Relaxed structures: In0.4375Ga0.5625As0.75P0.25/Al0.5Ga0.5As on GaAs(001)

Each layer is strained to the substrate's lattice, and an alloy is one quasirandom cell.

A superlattice of the two layers (Al12As42Ga26In10P6), relaxed in r2SCAN:
96
Lattice="7.9917 0 0 0 7.9917 0 0 0 34.7481" pbc="T T T"
Ga 4.009 7.978 0.698
In 0.022 4.026 0.811
In 3.979 4.013 0.781
Ga 7.974 7.964 0.757
As 2.027 7.904 2.122
As 5.959 7.986 2.193
P 2.015 4.096 2.338
As 5.982 3.994 2.409
Ga 5.966 1.941 3.71
In 2.025 1.985 3.704
Ga 2.069 6.011 3.685
Ga 5.932 6.043 3.715
As 0.008 6.09 5.022
P 4 6.013 5.119
As 7.888 1.898 5.172
As 4.101 2.001 5.268
In 7.957 4.046 6.615
Ga 4.042 4.101 6.583
Ga 4.023 7.909 6.56
Ga 7.956 7.935 6.588
As 1.999 7.956 7.912
As 5.984 7.865 8.035
As 2.108 4.027 8.056
As 5.895 4.136 8.18
In 2.025 1.939 9.574
In 5.971 1.957 9.586
In 2.012 6.053 9.668
Ga 5.977 6.055 9.676
P 4.101 6.104 11.112
P 7.886 6.082 11.079
As 0.006 1.914 11.202
As 3.993 1.895 11.24
In 4.003 4.079 12.629
In 7.984 4.085 12.639
Ga 4.035 7.905 12.624
Ga 7.95 7.899 12.59
As 1.993 7.843 13.973
P 2.005 4.137 14.144
As 5.996 7.951 14.107
As 5.986 4.006 14.279
In 1.992 1.994 15.458
Ga 5.994 1.947 15.571
Ga 2.042 5.988 15.575
Ga 5.954 6.018 15.636
As 4.057 1.975 17.03
As 7.925 1.975 17.041
As 0.016 6.008 16.987
P 3.984 6.009 16.98
Ga 7.979 4.007 18.4
Ga 4.007 4.05 18.355
Ga 3.997 7.931 18.391
Al 0 7.971 18.433
As 2.009 3.998 19.793
As 5.98 4.014 19.816
As 2.009 7.981 19.824
As 5.984 7.969 19.828
Al 2.012 2.001 21.218
Al 5.979 1.998 21.22
Al 2 5.982 21.23
Ga 5.989 5.988 21.256
As 0 1.997 22.628
As 3.995 1.996 22.654
As 0.007 5.992 22.657
As 3.988 5.993 22.663
Al 0.001 0.003 24.066
Al 3.995 0 24.078
Al 0 3.99 24.058
Ga 3.997 3.996 24.075
As 1.996 0.002 25.491
As 5.995 0.001 25.489
As 1.993 3.992 25.482
As 5.998 3.993 25.48
Al 1.998 2.004 26.903
Ga 5.991 2.005 26.909
Ga 1.998 5.986 26.905
Ga 5.993 5.985 26.905
As 0.002 2.008 28.317
As 3.992 2.01 28.32
As 3.996 5.983 28.326
As 7.99 5.986 28.323
Ga 3.999 0.004 29.719
Al 7.989 0.005 29.714
Ga 0 3.995 29.753
Ga 3.995 3.993 29.765
As 1.992 0.007 31.122
As 5.999 0.017 31.129
As 1.992 3.993 31.195
As 5.999 3.986 31.185
Ga 5.996 6.019 32.549
Al 1.989 1.965 32.585
Al 6.002 1.975 32.601
Al 1.994 6.03 32.563
As 4.004 6.067 33.948
As 0.006 1.919 34.024
As 3.989 1.928 33.981
As 7.983 6.074 33.968
